Relaxed structures from a DFT study of HI adsorbed on Si-terminated ZrSi2(021) (axes c < a < b)

They can include metastable forms and reference structures, such as a clean host or a free molecule. Learned potentials proposed many of the starting structures, and made any amorphous part.

A slab (HISi36Zr18), relaxed in rev-vdW-DF2 with the first 30 atoms held:
56
Lattice="9.9472 0 0 -3.7619 9.2084 0 0 0 25" pbc="T T F"
Si 2.498 0.55 6
Si 4.559 3.619 6
Si 6.621 6.689 6
Si 7.399 1.712 6.352
Si -0.487 4.781 6.352
Si 1.575 7.851 6.352
Zr 9.669 0.187 7.045
Zr 1.783 3.256 7.045
Zr 3.845 6.326 7.045
Zr 4.782 1.242 7.301
Zr 6.844 4.311 7.301
Zr -1.041 7.381 7.301
Si -0.833 2.787 7.994
Si 1.229 5.856 7.994
Si 3.291 8.926 7.994
Si 2.007 0.879 8.345
Si 4.068 3.949 8.345
Si 6.13 7.018 8.345
Si 5.917 2.707 9.291
Si -1.969 5.777 9.291
Si 0.093 8.846 9.291
Si 8.756 0.8 9.642
Si 0.871 3.869 9.642
Si 2.932 6.939 9.642
Zr 3.141 2.345 10.335
Zr 5.202 5.414 10.335
Zr -2.683 8.484 10.335
Zr 6.14 0.33 10.591
Zr 8.202 3.4 10.591
Zr 0.316 6.469 10.591
Si 0.517 1.887 11.278
Si 2.573 4.947 11.278
Si 4.632 8.024 11.297
Si 5.401 3.046 11.658
Si -2.483 6.122 11.653
Si -0.415 9.196 11.658
Si 7.232 1.812 12.599
Si -0.658 4.896 12.585
Si 1.419 7.967 12.6
Si 2.27 2.93 13.018
Si 4.311 6.002 13.003
Si -3.565 9.087 13.003
Zr 4.574 1.382 13.649
Zr 6.624 4.457 13.62
Zr -1.259 7.53 13.62
Zr -0.389 2.497 13.863
Zr 1.665 5.554 13.863
Zr 3.741 8.623 13.977
Si 6.024 7.09 14.429
Si 1.813 1.002 14.542
Si 3.882 4.081 14.542
Si 7.02 2.001 14.929
Si -0.861 5.032 14.921
Si 1.164 8.092 14.929
I 4.423 8.17 16.935
H 3.287 8.943 17.925

A slab (HISi36Zr18), relaxed in rev-vdW-DF2 with the first 30 atoms held:
56
Lattice="9.9472 0 0 -3.7619 9.2084 0 0 0 25" pbc="T T F"
Si 2.498 0.55 6
Si 4.559 3.619 6
Si 6.621 6.689 6
Si 7.399 1.712 6.352
Si -0.487 4.781 6.352
Si 1.575 7.851 6.352
Zr 9.669 0.187 7.045
Zr 1.783 3.256 7.045
Zr 3.845 6.326 7.045
Zr 4.782 1.242 7.301
Zr 6.844 4.311 7.301
Zr -1.041 7.381 7.301
Si -0.833 2.787 7.994
Si 1.229 5.856 7.994
Si 3.291 8.926 7.994
Si 2.007 0.879 8.345
Si 4.068 3.949 8.345
Si 6.13 7.018 8.345
Si 5.917 2.707 9.291
Si -1.969 5.777 9.291
Si 0.093 8.846 9.291
Si 8.756 0.8 9.642
Si 0.871 3.869 9.642
Si 2.932 6.939 9.642
Zr 3.141 2.345 10.335
Zr 5.202 5.414 10.335
Zr -2.683 8.484 10.335
Zr 6.14 0.33 10.591
Zr 8.202 3.4 10.591
Zr 0.316 6.469 10.591
Si 0.512 1.871 11.278
Si 2.573 4.952 11.269
Si 4.641 8.024 11.277
Si 5.397 3.057 11.658
Si -2.489 6.146 11.683
Si -0.448 9.188 11.684
Si 7.224 1.829 12.587
Si -0.666 4.907 12.591
Si 1.384 7.974 12.601
Si 2.251 2.977 12.945
Si 4.297 5.998 12.968
Si -3.554 9.063 13.051
Zr 4.549 1.405 13.641
Zr 6.615 4.46 13.637
Zr -1.265 7.524 13.743
Zr 3.725 8.633 13.849
Zr -0.395 2.491 13.861
Zr 1.662 5.568 13.873
Si 1.866 1.116 14.496
Si 3.867 4.068 14.51
Si 5.866 7.074 14.51
Si 7.029 1.958 14.924
Si -0.862 4.999 14.928
Si 1.229 8.115 14.941
I -2.071 7.824 16.862
H -0.622 8.296 17.553

A slab (HISi36Zr18), relaxed in rev-vdW-DF2 with the first 30 atoms held:
56
Lattice="9.9472 0 0 -3.7619 9.2084 0 0 0 25" pbc="T T F"
Si 2.498 0.55 6
Si 4.559 3.619 6
Si 6.621 6.689 6
Si 7.399 1.712 6.352
Si -0.487 4.781 6.352
Si 1.575 7.851 6.352
Zr 9.669 0.187 7.045
Zr 1.783 3.256 7.045
Zr 3.845 6.326 7.045
Zr 4.782 1.242 7.301
Zr 6.844 4.311 7.301
Zr -1.041 7.381 7.301
Si -0.833 2.787 7.994
Si 1.229 5.856 7.994
Si 3.291 8.926 7.994
Si 2.007 0.879 8.345
Si 4.068 3.949 8.345
Si 6.13 7.018 8.345
Si 5.917 2.707 9.291
Si -1.969 5.777 9.291
Si 0.093 8.846 9.291
Si 8.756 0.8 9.642
Si 0.871 3.869 9.642
Si 2.932 6.939 9.642
Zr 3.141 2.345 10.335
Zr 5.202 5.414 10.335
Zr -2.683 8.484 10.335
Zr 6.14 0.33 10.591
Zr 8.202 3.4 10.591
Zr 0.316 6.469 10.591
Si 0.512 1.885 11.298
Si 2.579 4.957 11.277
Si 4.635 8.016 11.274
Si 5.408 3.057 11.659
Si -2.487 6.115 11.661
Si -0.427 9.199 11.658
Si 7.241 1.828 12.595
Si -0.65 4.879 12.603
Si 1.399 7.972 12.588
Si 2.26 2.962 13
Si 4.329 6.002 13.021
Si -3.592 9.065 12.985
Zr 4.561 1.397 13.63
Zr -1.268 7.537 13.622
Zr 6.629 4.451 13.652
Zr -0.382 2.485 13.948
Zr 1.671 5.573 13.86
Zr 3.726 8.628 13.858
Si 1.872 0.945 14.394
Si 3.873 4.076 14.544
Si 5.944 7.164 14.543
Si 7.002 1.952 14.928
Si -0.893 5.099 14.931
Si 1.203 8.105 14.926
I 0.202 2.773 17.021
H 0.4 1.253 17.665
